Relaxed structures from a DFT study of these cases:
- (cyclopentadienyl)tris(dimethylamido)hafnium adsorbed on a full inhibitor layer of methanethiol (bound by MeSH → CH3S* + ½ H2; 6.3 per nm²) on bare Ru(0001)
- the reaction HfCp(NMe2)3 → C11H22HfN3* + H* (by C-H scission; HfCp(NMe2)3 = (cyclopentadienyl)tris(dimethylamido)hafnium) at a full inhibitor layer of methanethiol (bound by MeSH → CH3S* + ½ H2; 6.3 per nm²) on bare Ru(0001)
- the reaction [CH3S]* + HfCp(NMe2)3 → NMe2* + [CH3S]Hf(C5H5)(NMe2)2 (HfCp(NMe2)3 = (cyclopentadienyl)tris(dimethylamido)hafnium) at a full inhibitor layer of methanethiol (bound by MeSH → CH3S* + ½ H2; 6.3 per nm²) on bare Ru(0001)
- the reaction HfCp(NMe2)3 → Hf(C5H5)(NMe2)2* + NMe2* (HfCp(NMe2)3 = (cyclopentadienyl)tris(dimethylamido)hafnium) at a full inhibitor layer of methanethiol (bound by MeSH → CH3S* + ½ H2; 6.3 per nm²) on bare Ru(0001)
- (cyclopentadienyl)tris(dimethylamido)hafnium adsorbed on a full inhibitor layer of methanethiol (bound by MeSH → CH3S* + ½ H2; 6.3 per nm²), less one molecule per cell, on bare Ru(0001)
- the reaction HfCp(NMe2)3 → C11H22HfN3* + H* (by C-H scission; HfCp(NMe2)3 = (cyclopentadienyl)tris(dimethylamido)hafnium) at a full inhibitor layer of methanethiol (bound by MeSH → CH3S* + ½ H2; 6.3 per nm²), less one molecule per cell, on bare Ru(0001)
- the reaction HfCp(NMe2)3 → Hf(C5H5)(NMe2)2* + NMe2* (HfCp(NMe2)3 = (cyclopentadienyl)tris(dimethylamido)hafnium) at a full inhibitor layer of methanethiol (bound by MeSH → CH3S* + ½ H2; 6.3 per nm²), less one molecule per cell, on bare Ru(0001)
- the reaction [CH3S]* + HfCp(NMe2)3 → NMe2* + [CH3S]Hf(C5H5)(NMe2)2 (HfCp(NMe2)3 = (cyclopentadienyl)tris(dimethylamido)hafnium) at a full inhibitor layer of methanethiol (bound by MeSH → CH3S* + ½ H2; 6.3 per nm²), less one molecule per cell, on bare Ru(0001)

They can include metastable forms and reference structures, such as a clean host or a free molecule. Learned potentials proposed many of the starting structures, and made any amorphous part.

A slab (C20H50HfN3Ru100S9), relaxed in r2SCAN+rVV10 with the first 50 atoms held:
183
Lattice="13.485 0 0 -6.7425 11.6784 0 0 0 30" pbc="T T F"
Ru 0 1.557 6
Ru 2.697 1.557 6
Ru 5.394 1.557 6
Ru 8.091 1.557 6
Ru 10.788 1.557 6
Ru -1.349 3.893 6
Ru 1.348 3.893 6
Ru 4.045 3.893 6
Ru 6.742 3.893 6
Ru 9.439 3.893 6
Ru -2.697 6.229 6
Ru 0 6.229 6
Ru 2.697 6.229 6
Ru 5.394 6.229 6
Ru 8.091 6.229 6
Ru -4.046 8.564 6
Ru -1.349 8.564 6
Ru 1.348 8.564 6
Ru 4.045 8.564 6
Ru 6.742 8.564 6
Ru -5.394 10.9 6
Ru -2.697 10.9 6
Ru 0 10.9 6
Ru 2.697 10.9 6
Ru 5.394 10.9 6
Ru 1.348 0.779 8.126
Ru 4.045 0.779 8.126
Ru 6.742 0.779 8.126
Ru 9.439 0.779 8.126
Ru 12.136 0.779 8.126
Ru 0 3.114 8.126
Ru 2.697 3.114 8.126
Ru 5.394 3.114 8.126
Ru 8.091 3.114 8.126
Ru 10.788 3.114 8.126
Ru -1.349 5.45 8.126
Ru 1.348 5.45 8.126
Ru 4.045 5.45 8.126
Ru 6.742 5.45 8.126
Ru 9.439 5.45 8.126
Ru -2.697 7.786 8.126
Ru 0 7.786 8.126
Ru 2.697 7.786 8.126
Ru 5.394 7.786 8.126
Ru 8.091 7.786 8.126
Ru -4.046 10.121 8.126
Ru -1.349 10.121 8.126
Ru 1.348 10.121 8.126
Ru 4.045 10.121 8.126
Ru 6.742 10.121 8.126
Ru 10.789 1.546 10.224
Ru 5.384 1.555 10.242
Ru 8.09 1.563 10.226
Ru -1.329 3.884 10.238
Ru 6.747 3.883 10.233
Ru 9.444 3.892 10.225
Ru 0.016 6.22 10.244
Ru 5.399 6.224 10.213
Ru 8.111 6.237 10.232
Ru -4.041 8.57 10.212
Ru 4.047 8.584 10.25
Ru 6.753 8.553 10.225
Ru -5.388 10.913 10.239
Ru -2.696 10.897 10.249
Ru 0.009 10.898 10.239
Ru 2.702 10.896 10.215
Ru 0.007 1.564 10.251
Ru 2.69 1.57 10.262
Ru 1.357 3.891 10.287
Ru 4.02 3.863 10.268
Ru -2.692 6.244 10.272
Ru 2.694 6.223 10.256
Ru -1.366 8.552 10.284
Ru 1.355 8.574 10.257
Ru 5.372 10.882 10.252
Ru 1.342 0.749 12.303
Ru 6.71 0.791 12.301
Ru 9.432 0.79 12.274
Ru 12.167 0.819 12.29
Ru 8.097 3.087 12.309
Ru 10.778 3.115 12.28
Ru 5.419 3.152 12.32
Ru -1.319 5.438 12.297
Ru 4.069 5.443 12.285
Ru 9.424 5.435 12.316
Ru 6.74 5.455 12.271
Ru 0.014 7.8 12.306
Ru 2.687 7.762 12.295
Ru 5.429 7.791 12.269
Ru 8.084 7.765 12.294
Ru -1.309 10.142 12.276
Ru 1.31 10.11 12.31
Ru 6.763 10.139 12.289
Ru -4.061 10.158 12.303
Ru 4.099 0.749 12.387
Ru -0.01 3.054 12.365
Ru 1.4 5.482 12.359
Ru 2.649 3.141 12.484
Ru -2.657 7.757 12.549
Ru 4.081 10.094 12.556
H 2.714 1.498 13.315
S 9.453 3.831 14.031
S -4.225 8.682 13.994
S 2.56 11.033 13.998
S 5.592 4.658 14.093
S -1.286 6.799 14.119
S 5.537 9.157 14.076
S 5.51 0.686 14.309
S -0.917 1.856 14.317
S 2.331 6.713 14.312
H -1.473 9.884 14.595
C 2.818 3.39 14.843
H 0.421 4.388 14.777
H 3.137 4.425 14.752
H 1.151 0.678 14.975
H 3.654 2.707 14.993
H 0.997 8.619 15.068
C -1.055 10.732 15.159
C 0.125 0.736 15.337
H 0.007 10.554 15.32
H 6.412 11.423 15.302
C 1.437 7.748 15.548
H 6.901 3.314 15.597
H -3.048 6.193 15.645
C 6.302 4.216 15.726
H 4.28 7.983 15.742
H 3.146 0.323 15.825
N 1.834 3.225 15.825
C 9.814 3.438 15.785
C 0.76 4.209 15.808
C -2.032 6.562 15.78
C 5.178 8.601 15.783
C -4.456 8.845 15.801
C 2.839 11.218 15.797
H 10.535 0.056 15.927
H 9.578 2.386 15.933
H -5.343 9.47 15.916
H 10.879 3.599 15.95
H 0.663 7.161 16.039
H 6.916 5.05 16.068
H 6.028 7.991 16.09
H -1.578 10.801 16.115
H 8.761 0.14 16.192
H 1.078 5.173 16.226
H 8.867 7.862 16.242
H -3.593 9.341 16.242
H -1.424 5.831 16.314
H -2.023 7.515 16.307
H 2.175 8.05 16.295
H 2.85 10.237 16.268
H 0.107 1.133 16.355
H -0.099 3.841 16.376
H 5.475 4.043 16.414
H 9.206 4.067 16.434
H 5.059 9.457 16.448
H 3.334 5.343 16.807
C 3.214 0.517 16.887
H 5.003 1.825 16.998
C 4.196 1.322 17.51
H -5.268 11.099 17.727
Hf 2.058 2.588 17.774
C 2.334 0.052 17.889
C 3.371 5.457 17.894
H 2.884 6.412 18.149
H 4.43 5.554 18.188
H 11.936 1.295 18.42
H -1.458 3.757 18.363
N 2.726 4.348 18.56
N 0.199 2.463 18.663
H 0.079 4.569 18.718
H -0.102 0.39 18.884
C 3.92 1.357 18.899
C -0.526 3.691 18.949
C -0.628 1.333 19.026
C 2.766 0.573 19.134
H 4.482 1.901 19.644
H -0.812 3.743 20.01
C 2.776 4.495 20
H 2.286 0.416 20.089
H 12.541 1.388 20.079
H 2.273 5.419 20.324
H 3.81 4.537 20.38
H 2.271 3.66 20.496

A slab (C20H50HfN3Ru100S9), relaxed in r2SCAN+rVV10 with the first 50 atoms held:
183
Lattice="13.485 0 0 -6.7425 11.6784 0 0 0 30" pbc="T T F"
Ru 0 1.557 6
Ru 2.697 1.557 6
Ru 5.394 1.557 6
Ru 8.091 1.557 6
Ru 10.788 1.557 6
Ru -1.349 3.893 6
Ru 1.348 3.893 6
Ru 4.045 3.893 6
Ru 6.742 3.893 6
Ru 9.439 3.893 6
Ru -2.697 6.229 6
Ru 0 6.229 6
Ru 2.697 6.229 6
Ru 5.394 6.229 6
Ru 8.091 6.229 6
Ru -4.046 8.564 6
Ru -1.349 8.564 6
Ru 1.348 8.564 6
Ru 4.045 8.564 6
Ru 6.742 8.564 6
Ru -5.394 10.9 6
Ru -2.697 10.9 6
Ru 0 10.9 6
Ru 2.697 10.9 6
Ru 5.394 10.9 6
Ru 1.348 0.779 8.126
Ru 4.045 0.779 8.126
Ru 6.742 0.779 8.126
Ru 9.439 0.779 8.126
Ru 12.136 0.779 8.126
Ru 0 3.114 8.126
Ru 2.697 3.114 8.126
Ru 5.394 3.114 8.126
Ru 8.091 3.114 8.126
Ru 10.788 3.114 8.126
Ru -1.349 5.45 8.126
Ru 1.348 5.45 8.126
Ru 4.045 5.45 8.126
Ru 6.742 5.45 8.126
Ru 9.439 5.45 8.126
Ru -2.697 7.786 8.126
Ru 0 7.786 8.126
Ru 2.697 7.786 8.126
Ru 5.394 7.786 8.126
Ru 8.091 7.786 8.126
Ru -4.046 10.121 8.126
Ru -1.349 10.121 8.126
Ru 1.348 10.121 8.126
Ru 4.045 10.121 8.126
Ru 6.742 10.121 8.126
Ru 10.785 1.546 10.22
Ru 0.01 1.557 10.229
Ru 5.386 1.553 10.241
Ru 8.094 1.562 10.233
Ru -1.337 3.886 10.234
Ru 6.749 3.881 10.237
Ru 9.444 3.893 10.225
Ru 0.014 6.22 10.241
Ru 5.399 6.228 10.222
Ru 8.11 6.233 10.232
Ru 6.748 8.549 10.228
Ru -4.041 8.569 10.212
Ru -2.7 10.893 10.249
Ru 0.009 10.897 10.236
Ru 2.701 10.897 10.213
Ru 2.699 1.569 10.274
Ru 1.359 3.89 10.287
Ru 4.027 3.869 10.259
Ru -2.695 6.243 10.272
Ru 2.696 6.222 10.256
Ru -1.364 8.551 10.278
Ru 1.356 8.572 10.251
Ru 4.052 8.586 10.26
Ru -5.382 10.909 10.255
Ru 5.369 10.884 10.255
Ru 6.715 0.786 12.304
Ru 9.444 0.786 12.287
Ru 12.151 0.809 12.261
Ru -0.017 3.12 12.318
Ru 8.101 3.087 12.311
Ru 10.786 3.106 12.29
Ru 5.414 3.154 12.318
Ru -1.318 5.435 12.297
Ru 4.064 5.439 12.289
Ru 6.744 5.45 12.282
Ru 9.424 5.431 12.32
Ru 0.012 7.799 12.301
Ru 2.687 7.761 12.296
Ru 5.432 7.795 12.286
Ru 8.09 7.764 12.282
Ru -4.051 10.146 12.309
Ru -1.311 10.14 12.273
Ru 1.316 10.111 12.304
Ru 6.759 10.115 12.283
Ru 4.115 0.748 12.366
Ru 1.334 0.75 12.356
Ru 1.399 5.483 12.358
Ru 2.674 3.158 12.452
Ru -2.673 7.759 12.546
Ru 4.08 10.088 12.582
H 2.735 1.484 13.277
S 9.472 3.833 14.032
S -4.243 8.659 14.007
S 2.516 11.018 14.004
S -0.12 1.495 14.053
S 5.58 4.646 14.108
S -1.275 6.823 14.097
S 5.519 9.15 14.126
S 5.486 0.656 14.299
S 2.331 6.677 14.304
H -0.926 9.834 14.421
H 0.326 4.358 14.684
C 2.735 3.318 14.792
H 3.087 4.349 14.797
H 3.552 2.619 14.975
H 0.988 8.567 15.089
C -1.198 10.666 15.095
H 2.637 0.189 15.508
H 11.488 1.376 15.502
H 6.962 3.251 15.495
H -2.171 10.467 15.539
C 12.51 1.015 15.596
C 1.438 7.694 15.557
H 4.223 7.797 15.617
H 5.78 11.603 15.648
N 1.688 3.125 15.723
C 6.232 4.03 15.709
C 0.654 4.146 15.714
H -2.968 6.23 15.695
C 9.764 3.548 15.828
C -1.956 6.617 15.788
C -4.619 8.546 15.794
C 4.999 8.546 15.779
C 2.45 11.163 15.83
H 7.965 9.142 15.928
H -0.43 10.703 15.872
H 8.418 0.223 16.046
H 9.494 2.515 16.047
H 10.822 3.715 16.03
H 0.673 7.096 16.05
H 8.675 7.502 16.04
H 1.008 5.093 16.142
H 6.684 4.868 16.241
H 5.872 8.078 16.235
H 3.416 11.503 16.199
H 5.392 3.629 16.276
H -0.22 3.809 16.279
H -1.321 5.909 16.32
H -1.947 7.584 16.29
H 2.183 7.989 16.299
H 2.188 10.199 16.262
H 9.147 4.231 16.412
H -3.809 8.96 16.393
H 4.646 9.375 16.392
H -0.477 1.466 16.455
C 2.745 0.269 16.584
H 4.717 1.271 16.806
H 3.333 5.176 16.756
C 3.838 0.849 17.273
H -5.902 11.086 17.342
Hf 1.944 2.411 17.641
C -4.948 11.547 17.551
C 3.44 5.208 17.843
H 4.513 5.309 18.073
H 2.951 6.129 18.204
H -1.367 3.988 18.423
N 2.865 4.036 18.464
H 11.7 1.593 18.577
N 0.128 2.493 18.624
C 3.564 0.801 18.662
H 0.283 4.598 18.663
C 2.299 0.193 18.834
H 13.043 0.478 18.855
C -0.412 3.805 18.945
C -0.804 1.482 19.071
H 4.204 1.176 19.447
H 1.797 0.029 19.776
C 3.028 4.068 19.903
H -0.616 3.899 20.023
H 12.497 1.552 20.154
H 4.088 4.071 20.2
H 2.564 4.967 20.339
H 2.551 3.201 20.371

A slab (C9H27Ru100S9), relaxed in r2SCAN+rVV10 with the first 50 atoms held:
145
Lattice="13.485 0 0 -6.7425 11.6784 0 0 0 25" pbc="T T F"
Ru 0 1.557 6
Ru 2.697 1.557 6
Ru 5.394 1.557 6
Ru 8.091 1.557 6
Ru 10.788 1.557 6
Ru -1.349 3.893 6
Ru 1.348 3.893 6
Ru 4.045 3.893 6
Ru 6.742 3.893 6
Ru 9.439 3.893 6
Ru -2.697 6.229 6
Ru 0 6.229 6
Ru 2.697 6.229 6
Ru 5.394 6.229 6
Ru 8.091 6.229 6
Ru -4.046 8.564 6
Ru -1.349 8.564 6
Ru 1.348 8.564 6
Ru 4.045 8.564 6
Ru 6.742 8.564 6
Ru -5.394 10.9 6
Ru -2.697 10.9 6
Ru 0 10.9 6
Ru 2.697 10.9 6
Ru 5.394 10.9 6
Ru 1.348 0.779 8.126
Ru 4.045 0.779 8.126
Ru 6.742 0.779 8.126
Ru 9.439 0.779 8.126
Ru 12.136 0.779 8.126
Ru 0 3.114 8.126
Ru 2.697 3.114 8.126
Ru 5.394 3.114 8.126
Ru 8.091 3.114 8.126
Ru 10.788 3.114 8.126
Ru -1.349 5.45 8.126
Ru 1.348 5.45 8.126
Ru 4.045 5.45 8.126
Ru 6.742 5.45 8.126
Ru 9.439 5.45 8.126
Ru -2.697 7.786 8.126
Ru 0 7.786 8.126
Ru 2.697 7.786 8.126
Ru 5.394 7.786 8.126
Ru 8.091 7.786 8.126
Ru -4.046 10.121 8.126
Ru -1.349 10.121 8.126
Ru 1.348 10.121 8.126
Ru 4.045 10.121 8.126
Ru 6.742 10.121 8.126
Ru 5.393 1.541 10.239
Ru 0.009 1.557 10.237
Ru 2.703 1.556 10.242
Ru 8.088 1.554 10.229
Ru -1.336 3.886 10.24
Ru 6.748 3.876 10.227
Ru 9.444 3.889 10.225
Ru 0.016 6.216 10.243
Ru 2.691 6.231 10.245
Ru 5.388 6.227 10.222
Ru -4.04 8.57 10.216
Ru 6.75 8.552 10.233
Ru -2.697 10.9 10.248
Ru 0.01 10.896 10.248
Ru 2.699 10.895 10.22
Ru 10.793 1.545 10.253
Ru 1.35 3.898 10.253
Ru 4.038 3.886 10.251
Ru -2.692 6.243 10.276
Ru 8.11 6.232 10.252
Ru -1.366 8.551 10.283
Ru 1.358 8.57 10.269
Ru 4.046 8.579 10.266
Ru -5.381 10.912 10.25
Ru 5.37 10.897 10.275
Ru 1.397 0.777 12.322
Ru 6.701 0.785 12.321
Ru 9.433 0.789 12.295
Ru 12.152 0.807 12.322
Ru 0.009 3.144 12.323
Ru 2.713 3.117 12.283
Ru 5.393 3.136 12.299
Ru 8.109 3.095 12.284
Ru 10.79 3.107 12.308
Ru -1.306 5.441 12.3
Ru 4.086 5.417 12.305
Ru 9.422 5.429 12.321
Ru 6.748 5.468 12.284
Ru 2.687 7.734 12.33
Ru 0.016 7.799 12.306
Ru 5.431 7.798 12.286
Ru 8.089 7.767 12.3
Ru -1.312 10.134 12.279
Ru 1.301 10.097 12.327
Ru 6.763 10.114 12.287
Ru -4.045 10.165 12.312
Ru 4.069 0.78 12.356
Ru 1.405 5.447 12.371
Ru -2.665 7.762 12.557
Ru 4.076 10.089 12.563
S 0.033 1.574 14.008
S 9.392 3.826 14.03
S -4.225 8.687 14.004
S 2.541 11.008 14.005
S 5.371 4.597 14.082
S -1.317 6.777 14.131
S 5.534 9.179 14.1
S 5.415 0.777 14.307
S 2.34 6.542 14.322
H -1.535 9.971 14.608
H 0.881 8.32 15.225
C -1.262 10.847 15.214
H -3.114 6.02 15.543
H 3.618 3.973 15.583
C 1.391 7.446 15.627
H -0.248 10.707 15.589
C 4.659 4.26 15.73
C -2.089 6.329 15.737
H 4.254 7.905 15.671
C -0.015 1.596 15.836
C 8.941 3.49 15.774
C 5.156 8.51 15.763
C -4.394 8.761 15.825
C 2.795 11.069 15.815
H 8.74 2.422 15.851
H 8.039 4.061 15.995
H 6.001 7.876 16.032
H -5.235 9.428 16.015
H -1.968 10.926 16.044
H 3.76 11.541 15.999
H -0.921 2.12 16.14
H -1.511 5.499 16.146
H 0.674 6.764 16.083
H -0.028 0.563 16.185
H 0.872 2.113 16.198
H 5.227 3.445 16.177
H 8.885 7.762 16.207
H 2.768 10.055 16.213
H 1.987 11.665 16.24
H 4.721 5.168 16.328
H -3.481 9.168 16.258
H 9.759 3.783 16.431
H -2.049 7.187 16.407
H 2.124 7.743 16.381
H 5.037 9.319 16.483

A slab (C20H50HfN3Ru100S9), relaxed in r2SCAN+rVV10 with the first 50 atoms held:
183
Lattice="13.485 0 0 -6.7425 11.6784 0 0 0 30" pbc="T T F"
Ru 0 1.557 6
Ru 2.697 1.557 6
Ru 5.394 1.557 6
Ru 8.091 1.557 6
Ru 10.788 1.557 6
Ru -1.349 3.893 6
Ru 1.348 3.893 6
Ru 4.045 3.893 6
Ru 6.742 3.893 6
Ru 9.439 3.893 6
Ru -2.697 6.229 6
Ru 0 6.229 6
Ru 2.697 6.229 6
Ru 5.394 6.229 6
Ru 8.091 6.229 6
Ru -4.046 8.564 6
Ru -1.349 8.564 6
Ru 1.348 8.564 6
Ru 4.045 8.564 6
Ru 6.742 8.564 6
Ru -5.394 10.9 6
Ru -2.697 10.9 6
Ru 0 10.9 6
Ru 2.697 10.9 6
Ru 5.394 10.9 6
Ru 1.348 0.779 8.126
Ru 4.045 0.779 8.126
Ru 6.742 0.779 8.126
Ru 9.439 0.779 8.126
Ru 12.136 0.779 8.126
Ru 0 3.114 8.126
Ru 2.697 3.114 8.126
Ru 5.394 3.114 8.126
Ru 8.091 3.114 8.126
Ru 10.788 3.114 8.126
Ru -1.349 5.45 8.126
Ru 1.348 5.45 8.126
Ru 4.045 5.45 8.126
Ru 6.742 5.45 8.126
Ru 9.439 5.45 8.126
Ru -2.697 7.786 8.126
Ru 0 7.786 8.126
Ru 2.697 7.786 8.126
Ru 5.394 7.786 8.126
Ru 8.091 7.786 8.126
Ru -4.046 10.121 8.126
Ru -1.349 10.121 8.126
Ru 1.348 10.121 8.126
Ru 4.045 10.121 8.126
Ru 6.742 10.121 8.126
Ru 2.698 1.54 10.244
Ru 5.396 1.546 10.224
Ru 8.089 1.561 10.242
Ru 6.747 3.879 10.226
Ru 9.442 3.896 10.234
Ru 0.013 6.212 10.24
Ru 2.711 6.214 10.222
Ru -4.044 8.562 10.218
Ru 1.346 8.567 10.206
Ru 4.049 8.555 10.235
Ru -2.698 10.892 10.24
Ru -0.004 10.9 10.233
Ru 2.698 10.901 10.212
Ru -0.002 1.564 10.261
Ru 10.803 1.555 10.272
Ru -1.336 3.877 10.27
Ru 1.348 3.893 10.261
Ru 4.053 3.906 10.258
Ru -2.697 6.244 10.282
Ru 5.378 6.218 10.258
Ru 8.107 6.267 10.285
Ru -1.368 8.548 10.255
Ru 6.758 8.547 10.26
Ru -5.407 10.907 10.265
Ru 5.395 10.913 10.259
Ru 1.345 0.79 12.345
Ru 4.036 0.772 12.262
Ru 6.705 0.778 12.317
Ru 9.421 0.753 12.296
Ru 2.711 3.085 12.266
Ru 5.405 3.096 12.289
Ru 8.111 3.104 12.298
Ru 10.794 3.115 12.317
Ru -1.286 5.417 12.312
Ru 1.34 5.417 12.314
Ru 6.759 5.424 12.29
Ru 9.425 5.447 12.324
Ru 0.006 7.791 12.265
Ru 2.692 7.779 12.263
Ru 5.396 7.797 12.308
Ru 1.352 10.087 12.267
Ru 4.045 10.094 12.283
Ru 6.724 10.142 12.286
Ru -4.043 10.224 12.304
Ru -1.314 10.171 12.316
Ru 12.136 0.752 12.415
Ru 0.021 3.084 12.373
Ru -2.606 7.755 12.522
Ru 4.08 5.423 12.575
Ru 8.037 7.773 12.556
S 9.377 3.91 14.04
S 2.603 6.405 14.047
S -3.976 8.779 13.963
S 2.65 10.792 13.994
S 5.565 4.447 14.09
S -1.1 7.02 14.107
H 3.223 2.674 14.195
S 6.508 8.129 14.284
S -0.671 11.297 14.29
N 12.068 0.614 14.447
S 0.834 2.113 14.476
H 10.392 1.805 14.733
H 3.705 0.13 14.769
H 6.865 10.906 14.769
C 2.414 2.886 14.94
H 5.238 10.245 14.939
H 2.324 3.959 15.086
C 5.848 11.14 15.12
C 4.666 0.267 15.28
C 11.253 1.411 15.269
H 0.532 5.046 15.351
H 7.412 6.182 15.428
H 4.827 1.321 15.49
H -0.92 8.952 15.522
H 11.758 2.393 15.596
C 6.708 6.967 15.694
H 3.841 7.659 15.671
C -0.871 7.879 15.715
H 2.767 2.4 15.849
C 8.875 3.666 15.798
C 5.384 3.908 15.849
C 3.139 6.83 15.76
C -4.036 8.73 15.785
C 2.377 10.48 15.785
H 8.658 2.607 15.942
H 5.736 6.55 15.931
H 1.844 9.534 15.87
H 5.98 3.002 15.953
H 7.977 4.255 15.963
H 4.339 3.698 16.06
H -1.98 4.781 16.067
H 0.124 7.606 16.066
H -3.996 7.694 16.122
H -4.975 9.202 16.074
H 10.915 0.89 16.164
H 3.611 5.965 16.227
H -3.19 9.301 16.161
H 1.764 11.29 16.179
H 5.883 11.287 16.213
H -2.08 11.385 16.219
H 2.261 7.127 16.333
H 3.343 10.433 16.289
C 0.205 4.845 16.362
H -1.614 7.544 16.437
H 9.664 3.997 16.473
H 5.758 4.678 16.522
H 7.068 7.544 16.547
H 2.653 0.265 16.704
C -1.147 4.692 16.751
H 0.925 0.002 16.86
Hf -0.086 2.461 17.093
C 1.81 0.362 17.396
C 1.008 4.666 17.505
H 2.086 4.701 17.531
H 10.368 2.285 17.732
N 1.64 1.735 17.847
H 3.704 2.146 18.032
C -1.18 4.423 18.139
H -4.764 11.355 18.24
H 10.173 0.639 18.339
N 12.169 1.345 18.314
C 10.746 1.572 18.464
C 2.776 2.157 18.627
C 0.157 4.384 18.606
H -2.059 4.239 18.737
H 2.635 3.163 19.019
H 5.385 11.101 19.192
H 0.19 0.279 19.332
C 12.596 0.409 19.337
H 2.94 1.482 19.479
H 10.507 1.962 19.467
H 0.464 4.178 19.62
H 12.304 0.754 20.341

A slab (C20H50HfN3Ru100S9), relaxed in r2SCAN+rVV10 with the first 50 atoms held:
183
Lattice="13.485 0 0 -6.7425 11.6784 0 0 0 30" pbc="T T F"
Ru 0 1.557 6
Ru 2.697 1.557 6
Ru 5.394 1.557 6
Ru 8.091 1.557 6
Ru 10.788 1.557 6
Ru -1.349 3.893 6
Ru 1.348 3.893 6
Ru 4.045 3.893 6
Ru 6.742 3.893 6
Ru 9.439 3.893 6
Ru -2.697 6.229 6
Ru 0 6.229 6
Ru 2.697 6.229 6
Ru 5.394 6.229 6
Ru 8.091 6.229 6
Ru -4.046 8.564 6
Ru -1.349 8.564 6
Ru 1.348 8.564 6
Ru 4.045 8.564 6
Ru 6.742 8.564 6
Ru -5.394 10.9 6
Ru -2.697 10.9 6
Ru 0 10.9 6
Ru 2.697 10.9 6
Ru 5.394 10.9 6
Ru 1.348 0.779 8.126
Ru 4.045 0.779 8.126
Ru 6.742 0.779 8.126
Ru 9.439 0.779 8.126
Ru 12.136 0.779 8.126
Ru 0 3.114 8.126
Ru 2.697 3.114 8.126
Ru 5.394 3.114 8.126
Ru 8.091 3.114 8.126
Ru 10.788 3.114 8.126
Ru -1.349 5.45 8.126
Ru 1.348 5.45 8.126
Ru 4.045 5.45 8.126
Ru 6.742 5.45 8.126
Ru 9.439 5.45 8.126
Ru -2.697 7.786 8.126
Ru 0 7.786 8.126
Ru 2.697 7.786 8.126
Ru 5.394 7.786 8.126
Ru 8.091 7.786 8.126
Ru -4.046 10.121 8.126
Ru -1.349 10.121 8.126
Ru 1.348 10.121 8.126
Ru 4.045 10.121 8.126
Ru 6.742 10.121 8.126
Ru 2.697 1.54 10.243
Ru 5.395 1.547 10.224
Ru 8.089 1.557 10.243
Ru 6.748 3.88 10.229
Ru 9.443 3.896 10.231
Ru 0.011 6.214 10.245
Ru 2.711 6.214 10.224
Ru -4.041 8.567 10.215
Ru 1.338 8.563 10.223
Ru 4.049 8.557 10.237
Ru -2.695 10.896 10.235
Ru -0.003 10.901 10.235
Ru 2.696 10.9 10.213
Ru -0.002 1.565 10.263
Ru 10.803 1.554 10.269
Ru -1.333 3.877 10.268
Ru 1.346 3.898 10.262
Ru 4.053 3.906 10.258
Ru -2.685 6.24 10.271
Ru 5.377 6.221 10.257
Ru 8.108 6.273 10.281
Ru -1.372 8.544 10.262
Ru 6.759 8.549 10.262
Ru -5.408 10.908 10.264
Ru 5.395 10.916 10.26
Ru 1.347 0.795 12.346
Ru 4.036 0.775 12.261
Ru 6.704 0.771 12.316
Ru 9.424 0.757 12.295
Ru 2.711 3.087 12.263
Ru 5.405 3.097 12.288
Ru 8.098 3.093 12.298
Ru 10.797 3.121 12.313
Ru 1.327 5.431 12.317
Ru 6.759 5.43 12.287
Ru 9.424 5.44 12.306
Ru -1.275 5.454 12.327
Ru 0.011 7.805 12.255
Ru 2.701 7.785 12.265
Ru 5.402 7.8 12.313
Ru 1.347 10.08 12.276
Ru 4.046 10.098 12.284
Ru 6.727 10.144 12.286
Ru -4.038 10.227 12.298
Ru -1.31 10.157 12.317
Ru 12.131 0.764 12.418
Ru 0.024 3.088 12.372
Ru -2.596 7.731 12.516
Ru 4.08 5.423 12.567
Ru 8.044 7.779 12.56
S 9.369 3.929 14.013
S 2.597 6.396 14.039
S -3.942 8.796 13.953
S 2.651 10.802 13.993
S 5.57 4.458 14.083
H 3.242 2.661 14.176
S 6.521 8.134 14.291
S -0.651 11.284 14.291
N 12.061 0.638 14.45
S -1.77 6.521 14.357
S 0.854 2.097 14.484
H 3.737 0.144 14.765
H 10.453 1.914 14.762
H 0.427 7.589 14.772
H 6.843 10.909 14.762
C 2.436 2.881 14.923
H 5.209 10.259 14.89
H 2.341 3.955 15.056
C 5.822 11.144 15.103
C 4.701 0.305 15.262
C 11.283 1.452 15.294
C -0.557 7.586 15.251
H -0.936 8.607 15.258
H 4.867 1.369 15.409
H 7.321 6.111 15.384
H 0.495 4.963 15.539
H 11.847 2.378 15.676
C 6.741 6.974 15.698
H 3.8 7.662 15.674
H 2.801 2.405 15.834
C 5.442 3.918 15.843
C 9.128 4.102 15.825
C 3.112 6.821 15.758
C -3.88 8.7 15.772
C 2.383 10.501 15.787
H 6.09 3.047 15.942
H 1.82 9.573 15.883
H 8.061 4.123 16.027
H 5.758 6.674 16.049
H 4.414 3.642 16.063
H 9.592 5.038 16.139
H -3.812 7.654 16.072
H -4.789 9.171 16.144
H -2.999 9.252 16.098
H 10.902 0.918 16.165
H 3.6 5.962 16.217
H 1.802 11.333 16.182
H 5.84 11.265 16.198
H -2.038 11.476 16.23
H 9.583 3.248 16.326
H 2.224 7.096 16.326
H -0.464 7.2 16.268
H 3.353 10.426 16.281
H 5.773 4.713 16.509
H 7.252 7.517 16.494
H -4.143 11.669 16.522
H -1.898 4.684 16.631
C 0.315 4.711 16.576
H -5.853 11.489 16.864
Hf 0.073 2.302 17.17
C -0.968 4.547 17.159
C 1.847 0.111 17.306
H 2.345 4.466 17.446
C 1.275 4.453 17.576
N 1.798 1.477 17.806
H 3.893 1.733 17.842
H 10.568 2.327 17.894
H -4.677 11.073 18.112
H 10.233 0.645 18.321
N 12.283 1.177 18.332
C 10.888 1.504 18.535
C 3.015 1.814 18.502
C -0.797 4.193 18.516
C 0.591 4.11 18.771
H 2.978 2.828 18.894
H 5.382 10.867 19.032
H -1.582 3.983 19.225
H -6.502 11.604 19.223
C 12.658 0.126 19.257
H 3.187 1.129 19.344
H 10.695 1.801 19.579
H 1.043 3.837 19.712
H 12.402 0.398 20.293
